Relaxed point defects in GeCdIn3N5 (P2221)

Each is one defect in a periodic cell, named by the atoms that it adds and removes. Nearby atoms may have rearranged, and its site needn't be the most stable one. Unless it was free, the lattice is the bulk crystal's, which may come from another functional.

In in place of one N atom (Cd16Ge16In49N79, charge +1, atomic moments summing to 0.7 μB), loosely relaxed in r2SCAN:
160
Lattice="0 0 -10.0191 9.8333 0 -5.0096 0 -23.648 0" pbc="T T T"
Ge 9.698 -22.703 -13.804
In 7.423 -15.571 -13.797
Cd 9.797 -3.19 -13.776
Ge 7.433 -20.432 -13.689
N 6.147 -21.529 -12.809
N 8.53 -19.365 -12.616
N 6.163 -16.804 -12.526
N 8.645 -14.317 -12.54
N 6.167 -11.787 -12.53
N 8.596 -9.288 -12.517
N 6.099 -6.792 -12.53
N 8.833 -0.1 -12.525
N 8.409 -4.327 -12.407
N 6.138 -2.183 -12.188
In 4.972 -15.452 -11.358
Cd 7.337 -22.653 -11.252
In 2.475 -18.071 -11.268
In 7.484 -18.015 -11.347
In 2.475 -13.024 -11.259
In 7.425 -13.025 -11.303
In 4.934 -10.54 -11.274
In 7.375 -8.015 -11.276
In 4.898 -5.514 -11.275
In 9.823 -5.518 -11.277
Ge 7.353 -3.276 -11.266
Ge 9.775 -1.126 -11.27
Cd 4.878 -20.46 -11.244
Ge 4.887 -1.165 -11.233
N 3.612 -2.171 -10.305
N 8.542 -2.174 -10.322
N 8.708 -16.809 -10.051
N 3.746 -16.736 -10.135
N 1.367 -4.318 -10.131
N 6.296 -4.329 -10.125
N 1.329 -19.387 -10
N 6.377 -19.272 -10.023
N 1.277 -14.313 -10.003
N 6.212 -14.288 -10.039
N 3.721 -11.797 -10.011
N 8.641 -11.79 -10.031
N 1.252 -9.29 -10.026
N 6.169 -9.293 -10.027
N 3.713 -6.789 -10.007
N 8.636 -6.794 -10.009
N 0.803 -0.084 -10.038
N 5.774 -0.045 -10.005
N 3.548 -21.672 -9.85
N 8.486 -21.53 -9.672
In 5.243 -17.703 -8.972
Ge 2.238 -20.63 -8.917
Ge 4.809 -22.627 -8.823
Ge 9.769 -22.583 -8.779
Ge 7.316 -20.349 -8.805
In 0.046 -18.142 -8.783
In 2.505 -15.585 -8.776
In 7.547 -15.445 -8.807
In 4.953 -13.058 -8.778
In 0.032 -13.045 -8.779
In 7.392 -10.55 -8.78
In 2.474 -10.545 -8.774
In -0.001 -8.071 -8.774
In 4.914 -8.073 -8.778
In 2.437 -5.582 -8.771
In 7.357 -5.598 -8.769
Cd 4.887 -3.216 -8.753
Cd 9.803 -3.225 -8.769
Cd 2.395 -1.077 -8.767
Cd 7.333 -1.113 -8.778
In 9.819 -18.117 -8.739
N 1.105 -21.676 -7.881
N 5.931 -21.35 -7.887
In 4.086 -19.622 -7.642
N 8.357 -19.308 -7.648
N 1.288 -16.89 -7.504
N 6.318 -16.613 -7.496
N 3.711 -14.314 -7.529
N 8.712 -14.233 -7.506
N 1.246 -11.796 -7.52
N 6.168 -11.805 -7.522
N 3.681 -9.292 -7.511
N 8.593 -9.293 -7.51
N 1.185 -6.798 -7.523
N 6.093 -6.801 -7.521
N 3.976 -0.014 -7.516
N 8.896 -0.04 -7.534
N 3.481 -4.321 -7.39
N 8.39 -4.326 -7.396
N 1.22 -2.147 -7.186
N 6.132 -2.14 -7.188
Cd 7.365 -22.688 -6.322
Cd 2.411 -22.615 -6.274
Cd 9.717 -20.502 -6.296
In 0.072 -15.535 -6.295
In 4.97 -15.494 -6.252
In 2.493 -13.037 -6.282
In 7.42 -13.028 -6.27
In 0.021 -10.529 -6.278
In 4.938 -10.535 -6.283
In 2.461 -8.019 -6.269
In 7.373 -8.019 -6.269
In 4.892 -5.524 -6.266
In 9.81 -5.516 -6.266
Ge 2.428 -3.251 -6.262
Ge 7.324 -3.27 -6.266
Ge 9.772 -1.156 -6.282
Ge 4.866 -1.099 -6.269
Cd 0.016 -20.537 -6.231
In 7.372 -18.018 -6.249
In 2.472 -17.963 -6.07
Cd 5.278 -20.851 -5.7
N 8.514 -2.168 -5.333
N 3.621 -2.135 -5.328
N 1.388 -4.322 -5.123
N 6.28 -4.325 -5.119
N 5.755 -23.62 -5.031
N 8.688 -16.834 -5.008
N 1.28 -14.303 -5.02
N 6.208 -14.276 -4.994
N 3.711 -11.784 -5.03
N 8.639 -11.786 -5.008
N 1.253 -9.292 -5.019
N 6.164 -9.293 -5.022
N 3.713 -6.798 -4.994
N 8.628 -6.795 -4.999
N 0.816 0 -5.031
N 1.388 -19.358 -4.867
N 3.788 -16.739 -4.94
N 6.438 -19.273 -4.768
N 8.498 -21.576 -4.706
N 3.575 -21.654 -4.574
In 0.077 -13.001 -3.779
In 4.946 -13.017 -3.782
In 2.49 -10.531 -3.767
In 7.392 -10.537 -3.769
In 0 -8.075 -3.764
In 4.92 -8.071 -3.762
In 2.441 -5.589 -3.757
In 7.358 -5.585 -3.761
Cd 4.867 -3.202 -3.758
Cd 2.384 -1.077 -3.793
Cd 7.284 -1.124 -3.774
Ge 2.43 -20.436 -3.716
In 4.938 -18.101 -3.722
In 2.465 -15.538 -3.713
Ge 4.887 -22.668 -3.643
N 1.182 -21.528 -2.825
N 3.508 -19.334 -2.638
N 1.211 -16.836 -2.495
N 3.692 -14.242 -2.53
N 1.269 -11.767 -2.5
N 3.69 -9.287 -2.491
N 1.178 -6.795 -2.511
N 3.997 -0.13 -2.482
N 3.48 -4.319 -2.382
N 1.223 -2.159 -2.199
Cd 2.343 -22.751 -1.35
In 0.016 -10.527 -1.261
In 2.458 -8.015 -1.257
In 0.036 -15.536 -1.242
Ge 2.422 -3.26 -1.248

In in place of one N atom (Cd16Ge16In49N79, charge -1, atomic moments summing to 0.7 μB), relaxed in r2SCAN:
160
Lattice="0 0 -10.0191 9.8333 0 -5.0096 0 -23.648 0" pbc="T T T"
Ge 9.829 -22.581 -13.772
Ge 7.369 -20.455 -13.768
In 9.823 -18.186 -13.767
In 9.756 -7.964 -13.769
Cd 7.37 -1.038 -13.77
In 7.376 -15.654 -13.75
N 6.169 -21.549 -12.83
N 8.42 -19.389 -12.634
N 6.219 -11.808 -12.627
N 6.108 -16.903 -12.508
N 8.586 -14.353 -12.527
N 8.583 -9.265 -12.51
N 6.118 -6.752 -12.541
N 8.943 -0.006 -12.519
N 8.421 -4.269 -12.407
N 6.168 -2.115 -12.201
In 5.183 -10.248 -11.541
Cd 7.371 -22.625 -11.265
Cd 4.917 -20.506 -11.258
Cd 9.825 -20.514 -11.271
In 2.454 -18.1 -11.263
In 7.374 -18.115 -11.271
In 4.911 -15.604 -11.282
In 9.821 -15.602 -11.288
In 7.338 -13.091 -11.284
In 2.464 -8.023 -11.268
In 7.452 -7.897 -11.268
In 4.91 -5.499 -11.262
Ge 2.454 -3.212 -11.255
Ge 7.365 -3.214 -11.267
Ge 4.909 -1.079 -11.267
Ge 9.827 -1.081 -11.268
In 9.734 -10.532 -11.181
N 3.649 -2.106 -10.326
N 8.566 -2.116 -10.333
N 1.4 -4.287 -10.128
N 6.317 -4.291 -10.135
N 3.72 -16.879 -10.025
N 8.685 -16.937 -10.045
N 1.154 -14.463 -9.994
N 6.25 -14.476 -10.023
N 8.521 -11.835 -10
In 3.705 -11.739 -10.01
N 1.139 -9.194 -10.018
N 6.27 -9.178 -10.019
N 3.72 -6.787 -10.003
N 8.696 -6.714 -9.979
N 0.882 -0.006 -10.015
N 5.796 -0.005 -10.017
N 1.4 -19.373 -9.901
N 6.318 -19.369 -9.894
N 3.651 -21.548 -9.703
N 8.567 -21.542 -9.696
Ge 4.91 -22.579 -8.765
Ge 9.827 -22.578 -8.762
Ge 2.454 -20.446 -8.773
Ge 7.365 -20.445 -8.763
In 4.911 -18.163 -8.764
In 2.452 -15.663 -8.751
In 7.44 -15.742 -8.76
In 9.762 -13.121 -8.812
In 4.903 -8.079 -8.759
In 2.455 -5.563 -8.767
In 7.37 -5.549 -8.757
Cd 0.001 -3.148 -8.768
Cd 4.917 -3.148 -8.773
Cd 9.824 -3.142 -8.757
Cd 2.454 -1.028 -8.757
Cd 7.371 -1.029 -8.767
In 0.029 -13.099 -8.743
In 7.326 -10.573 -8.739
In 9.821 -8.058 -8.731
In 5.105 -13.4 -8.556
In 2.202 -10.273 -8.48
N 1.256 -21.543 -7.832
N 6.167 -21.543 -7.829
N 3.51 -19.382 -7.644
N 8.419 -19.386 -7.623
N 1.18 -16.904 -7.502
N 6.114 -16.9 -7.491
N 8.582 -14.389 -7.516
N 8.587 -9.317 -7.5
N 6.099 -6.769 -7.53
N 1.171 -6.743 -7.507
N 4.026 0.001 -7.508
N 8.943 -0.006 -7.51
N 3.652 -14.473 -7.399
N 6.17 -11.862 -7.443
N 1.135 -11.811 -7.396
N 3.67 -9.175 -7.364
N 3.499 -4.269 -7.415
N 8.421 -4.275 -7.396
N 1.254 -2.114 -7.194
N 6.173 -2.108 -7.202
Cd 2.451 -22.619 -6.256
Cd 7.371 -22.62 -6.26
Cd 4.902 -20.509 -6.261
Cd 9.831 -20.507 -6.254
In 2.445 -18.133 -6.278
In 9.765 -15.677 -6.258
In 4.905 -10.568 -6.253
In 7.378 -8.006 -6.287
In 4.917 -5.453 -6.292
In 9.828 -5.476 -6.265
Ge 2.461 -3.205 -6.261
Ge 7.371 -3.204 -6.264
Ge 4.916 -1.075 -6.261
Ge 9.83 -1.078 -6.257
In 7.354 -18.143 -6.248
In 4.941 -15.669 -6.17
In 2.45 -13.089 -6.242
In 7.434 -13.109 -6.202
In 2.415 -7.918 -6.163
In 0.012 -5.426 -6.249
N 3.655 -2.106 -5.328
N 8.569 -2.112 -5.324
N 1.416 -4.255 -5.108
N 6.301 -4.255 -5.135
N 3.722 -16.974 -5.014
N 8.595 -16.929 -4.994
N 1.216 -14.373 -5.006
N 6.175 -14.368 -4.982
N 3.687 -11.832 -5.005
N 8.689 -11.835 -5.017
N 1.216 -9.288 -4.992
N 6.177 -9.292 -5.036
N 3.723 -6.674 -4.994
N 8.587 -6.723 -5.019
N 0.878 -0.005 -5.006
N 5.803 -0.005 -5.006
N 1.412 -19.4 -4.897
N 6.306 -19.402 -4.881
N 3.655 -21.549 -4.684
N 8.57 -21.546 -4.688
In 4.947 -7.98 -3.851
Ge 4.915 -22.583 -3.752
In 0.009 -18.22 -3.758
In 2.421 -15.73 -3.832
In 4.912 -13.094 -3.762
In 2.459 -10.574 -3.76
In 7.464 -10.542 -3.837
In 7.351 -5.506 -3.765
Cd 4.899 -3.148 -3.75
Cd 2.451 -1.036 -3.755
Ge 2.459 -20.452 -3.748
In 4.918 -18.206 -3.727
In 2.444 -5.526 -3.721
N 1.252 -21.545 -2.816
N 3.498 -19.389 -2.599
N 3.682 -14.476 -2.63
N 1.182 -11.858 -2.57
N 3.671 -9.187 -2.622
N 1.173 -16.909 -2.498
N 1.191 -6.77 -2.495
N 4.025 -0.01 -2.504
N 3.514 -4.275 -2.364
N 1.258 -2.115 -2.178
In 2.276 -13.369 -1.453
Cd 2.454 -22.627 -1.252
In 0.042 -10.565 -1.268

In in place of one Cd atom (Cd15Ge16In49N80, charge +1), relaxed in r2SCAN:
160
Lattice="0 0 -10.0191 9.8333 0 -5.0096 0 -23.648 0" pbc="T T T"
Ge 9.832 -22.558 -13.764
In 9.832 -18.137 -13.776
In 9.831 -8.086 -13.779
Cd 9.796 -3.201 -13.778
N 6.178 -21.536 -12.85
N 8.429 -19.354 -12.643
N 6.112 -16.856 -12.514
N 8.59 -14.339 -12.532
N 6.139 -11.824 -12.525
N 8.59 -9.309 -12.518
N 6.107 -6.796 -12.535
N 8.945 -0.008 -12.535
N 8.421 -4.308 -12.406
N 6.157 -2.126 -12.19
Cd 7.374 -22.605 -11.272
Cd 4.919 -20.472 -11.279
Cd 9.83 -20.472 -11.266
In 2.457 -18.067 -11.27
In 7.375 -18.078 -11.272
In 4.918 -15.567 -11.273
In 9.832 -15.566 -11.272
In 7.375 -13.076 -11.273
In 4.915 -10.565 -11.273
In 7.374 -8.035 -11.273
In 4.917 -5.518 -11.272
In 9.831 -5.518 -11.274
Ge 2.443 -3.243 -11.257
Ge 7.374 -3.232 -11.273
Ge 4.91 -1.071 -11.262
N 8.591 -2.126 -10.356
N 3.612 -2.091 -10.28
N 1.396 -4.306 -10.121
N 6.326 -4.308 -10.14
N 3.725 -16.852 -10.029
N 8.638 -16.856 -10.031
N 1.243 -14.339 -10.013
N 6.159 -14.339 -10.013
N 3.693 -11.824 -10.019
N 8.61 -11.824 -10.02
N 1.243 -9.307 -10.029
N 6.159 -9.309 -10.028
N 3.724 -6.798 -10.012
N 8.642 -6.796 -10.011
N 0.938 -0.039 -9.973
N 5.803 -0.008 -10.01
N 6.32 -19.354 -9.902
N 1.405 -19.346 -9.902
N 3.646 -21.534 -9.707
N 8.571 -21.535 -9.696
Ge 4.917 -22.557 -8.78
Ge 2.457 -20.413 -8.768
Ge 7.37 -20.424 -8.765
In 4.918 -18.137 -8.769
In 9.83 -18.137 -8.768
In 2.458 -15.616 -8.768
In 7.374 -15.618 -8.769
In -0.001 -13.086 -8.768
In 4.917 -13.086 -8.767
In 2.458 -10.573 -8.768
In 7.376 -10.574 -8.768
In 4.917 -8.086 -8.767
In 2.457 -5.592 -8.768
In 7.38 -5.583 -8.766
Cd 4.951 -3.202 -8.767
In 2.457 -1.029 -8.768
Cd 7.397 -1.035 -8.767
N 1.269 -21.534 -7.829
N 6.164 -21.536 -7.829
N 3.51 -19.346 -7.634
N 8.419 -19.348 -7.635
N 3.977 -0.038 -7.563
N 1.191 -16.852 -7.507
N 6.109 -16.854 -7.506
N 3.674 -14.339 -7.522
N 8.59 -14.34 -7.523
N 1.224 -11.824 -7.516
N 6.141 -11.823 -7.516
N 3.674 -9.307 -7.506
N 8.592 -9.308 -7.509
N 1.191 -6.798 -7.523
N 6.11 -6.795 -7.525
N 8.972 -0.001 -7.492
N 3.519 -4.306 -7.414
N 8.428 -4.298 -7.4
N 1.304 -2.091 -7.256
N 6.178 -2.118 -7.205
Cd 7.374 -22.617 -6.263
Cd 4.921 -20.461 -6.26
Cd 9.828 -20.461 -6.266
In 2.459 -18.068 -6.266
In 7.375 -18.07 -6.263
In 4.917 -15.566 -6.263
In 2.457 -13.077 -6.263
In 7.375 -13.077 -6.263
In 0 -10.565 -6.263
In 4.916 -10.566 -6.263
In 2.459 -8.033 -6.259
In 7.374 -8.036 -6.263
In 4.92 -5.515 -6.262
In 9.828 -5.514 -6.264
Ge 2.47 -3.243 -6.278
Ge 7.374 -3.23 -6.263
Ge 0.005 -1.072 -6.274
Ge 4.905 -1.098 -6.273
Cd 2.46 -22.575 -6.23
N 3.649 -2.131 -5.337
N 8.569 -2.118 -5.322
N 1.404 -4.288 -5.146
N 6.319 -4.298 -5.127
N 3.726 -16.855 -5.02
N 8.641 -16.854 -5.02
N 1.243 -14.341 -5.003
N 6.16 -14.34 -5.003
N 3.693 -11.825 -5.01
N 8.609 -11.824 -5.011
N 1.243 -9.309 -5.016
N 6.157 -9.308 -5.018
N 3.719 -6.785 -4.997
N 8.639 -6.795 -5.001
N 0.889 -0.007 -5.013
N 5.776 -0.001 -5.034
N 1.405 -19.341 -4.897
N 6.33 -19.348 -4.891
N 3.661 -21.514 -4.687
N 8.585 -21.537 -4.697
Ge 0.003 -22.569 -3.756
Ge 4.912 -22.569 -3.76
Ge 2.458 -20.403 -3.758
Ge 7.379 -20.424 -3.761
In 4.92 -18.137 -3.758
In 2.458 -15.62 -3.758
In 7.375 -15.618 -3.757
In 0 -13.087 -3.759
In 4.917 -13.087 -3.758
In 2.458 -10.577 -3.758
In 7.374 -10.574 -3.758
In 0.002 -8.084 -3.757
In 4.913 -8.084 -3.76
In 2.457 -5.561 -3.758
In 7.368 -5.583 -3.762
Cd 0 -3.172 -3.76
Cd 4.915 -3.173 -3.757
Cd 2.457 -1.048 -3.759
Cd 7.35 -1.035 -3.759
N 1.254 -21.514 -2.83
N 3.51 -19.341 -2.62
N 1.19 -16.855 -2.496
N 3.674 -14.341 -2.513
N 1.223 -11.825 -2.506
N 3.673 -9.308 -2.5
N 1.195 -6.784 -2.52
N 4.026 -0.007 -2.504
N 3.511 -4.287 -2.371
N 1.266 -2.13 -2.18
Cd 2.455 -22.575 -1.286
In -0.001 -15.566 -1.253
In 2.459 -13.077 -1.254
In 0 -10.566 -1.254
In 2.456 -8.032 -1.258
Ge 0.01 -1.098 -1.243

In in place of one Ge atom (Cd16Ge15In49N80, charge -1), relaxed in r2SCAN:
160
Lattice="0 0 -10.0191 9.8333 0 -5.0096 0 -23.648 0" pbc="T T T"
N 6.174 -21.5 -12.854
N 8.401 -19.321 -12.657
N 6.104 -16.82 -12.505
N 8.589 -14.326 -12.536
N 6.14 -11.818 -12.524
N 8.591 -9.318 -12.516
N 6.115 -6.814 -12.537
N 8.429 -4.323 -12.412
N 8.83 -0.125 -12.411
N 6.169 -2.17 -12.194
Cd 7.358 -22.602 -11.257
Cd 4.917 -20.479 -11.271
In 2.461 -18.061 -11.263
In 7.376 -18.063 -11.278
In 4.918 -15.539 -11.27
In 2.454 -13.068 -11.267
In 7.379 -13.068 -11.275
In 4.916 -10.562 -11.27
In 2.458 -8.035 -11.269
In 7.378 -8.033 -11.273
In 4.919 -5.527 -11.272
Ge 7.371 -3.263 -11.259
Ge 4.917 -1.106 -11.272
Cd 9.815 -20.437 -11.241
Ge 9.793 -1.133 -11.224
N 3.667 -2.171 -10.35
N 8.571 -2.221 -10.273
N 6.316 -4.35 -10.134
N 1.408 -4.323 -10.133
N 1.004 -0.125 -10.134
N 3.732 -16.818 -10.037
N 8.642 -16.828 -10.035
N 1.245 -14.327 -10.007
N 6.165 -14.315 -10.009
N 3.694 -11.82 -10.017
N 8.61 -11.815 -10.021
N 1.242 -9.318 -10.027
N 6.16 -9.314 -10.027
N 3.722 -6.814 -10.008
N 8.647 -6.813 -10.015
N 5.785 -0.017 -10.012
N 1.435 -19.322 -9.887
N 6.326 -19.324 -9.911
N 3.66 -21.502 -9.69
N 8.575 -21.506 -9.688
Ge 4.904 -22.571 -8.766
In -0.001 -22.523 -8.768
Ge 7.368 -20.404 -8.764
In 0.002 -18.16 -8.767
In 4.958 -18.09 -8.782
In 2.458 -15.62 -8.765
In 7.391 -15.597 -8.771
In 0 -13.082 -8.768
In 4.917 -13.08 -8.763
In 2.457 -10.573 -8.766
In 7.374 -10.571 -8.766
In 0.001 -8.09 -8.766
In 4.913 -8.089 -8.766
In 2.46 -5.58 -8.766
In 7.371 -5.6 -8.768
Cd 4.921 -3.181 -8.774
Cd 0.002 -3.145 -8.767
Cd 2.459 -1.072 -8.76
Cd 7.372 -1.05 -8.771
Ge 2.513 -20.361 -8.719
N 6.159 -21.512 -7.843
N 1.385 -21.356 -7.672
N 8.409 -19.294 -7.654
N 3.587 -19.249 -7.638
N 1.189 -16.842 -7.509
N 6.131 -16.801 -7.506
N 3.671 -14.326 -7.523
N 8.602 -14.319 -7.517
N 1.222 -11.821 -7.515
N 6.141 -11.82 -7.512
N 3.673 -9.319 -7.507
N 8.589 -9.313 -7.507
N 1.195 -6.814 -7.528
N 6.104 -6.818 -7.521
N 4.03 -0.024 -7.514
N 8.954 -0.027 -7.526
N 8.414 -4.36 -7.385
N 3.517 -4.324 -7.4
N 1.248 -2.154 -7.166
N 6.173 -2.154 -7.199
Cd 7.365 -22.627 -6.287
Cd 4.917 -20.463 -6.262
In 2.47 -18.063 -6.266
In 7.365 -18.063 -6.258
In 0.003 -15.561 -6.272
In 4.917 -15.554 -6.261
In 9.832 -15.562 -6.252
In 2.458 -13.07 -6.262
In 7.376 -13.072 -6.26
In 0.004 -10.56 -6.262
In 4.916 -10.563 -6.26
In 2.461 -8.032 -6.265
In 7.375 -8.031 -6.26
In -0.001 -5.516 -6.274
In 4.918 -5.513 -6.263
Ge 2.46 -3.252 -6.259
Ge 7.376 -3.254 -6.267
Ge 4.917 -1.102 -6.262
Cd 2.469 -22.626 -6.237
N 8.587 -2.155 -5.358
N 3.662 -2.155 -5.325
N 1.423 -4.36 -5.14
N 6.319 -4.325 -5.125
N 3.702 -16.802 -5.018
N 8.644 -16.843 -5.014
N 1.234 -14.319 -5.008
N 6.162 -14.326 -4.998
N 3.694 -11.821 -5.009
N 8.612 -11.82 -5.011
N 1.246 -9.313 -5.017
N 6.162 -9.319 -5.018
N 3.732 -6.818 -5.005
N 8.641 -6.814 -4.996
N 0.88 -0.026 -4.997
N 5.803 -0.024 -5.011
N 8.447 -21.353 -4.853
N 1.426 -19.295 -4.871
N 6.246 -19.248 -4.886
N 3.675 -21.511 -4.681
Ge -0.001 -22.575 -3.757
Ge 4.932 -22.57 -3.759
Ge 2.465 -20.405 -3.758
Ge 7.32 -20.358 -3.805
In 0.002 -18.119 -3.757
In 2.443 -15.597 -3.752
In 7.376 -15.62 -3.758
In 0 -13.074 -3.759
In 4.918 -13.081 -3.756
In 2.46 -10.571 -3.757
In 7.377 -10.573 -3.758
In 0.002 -8.086 -3.757
In 4.921 -8.089 -3.758
In 2.465 -5.601 -3.757
In 7.377 -5.58 -3.758
Cd 0.002 -3.259 -3.758
Cd 4.915 -3.182 -3.751
Cd 7.375 -1.073 -3.766
Cd 2.463 -1.05 -3.754
In 4.874 -18.09 -3.74
N 1.259 -21.508 -2.836
N 3.507 -19.325 -2.611
N 1.193 -16.828 -2.487
N 3.668 -14.316 -2.511
N 1.224 -11.817 -2.505
N 3.676 -9.315 -2.497
N 1.191 -6.814 -2.508
N 4.049 -0.016 -2.513
N 3.521 -4.351 -2.392
N 1.265 -2.221 -2.251
Cd 2.478 -22.603 -1.268
Cd 0.018 -20.437 -1.284
In -0.001 -10.561 -1.254
Ge 2.466 -3.263 -1.267
Ge 0.041 -1.135 -1.301
In 0.004 -5.516 -1.241
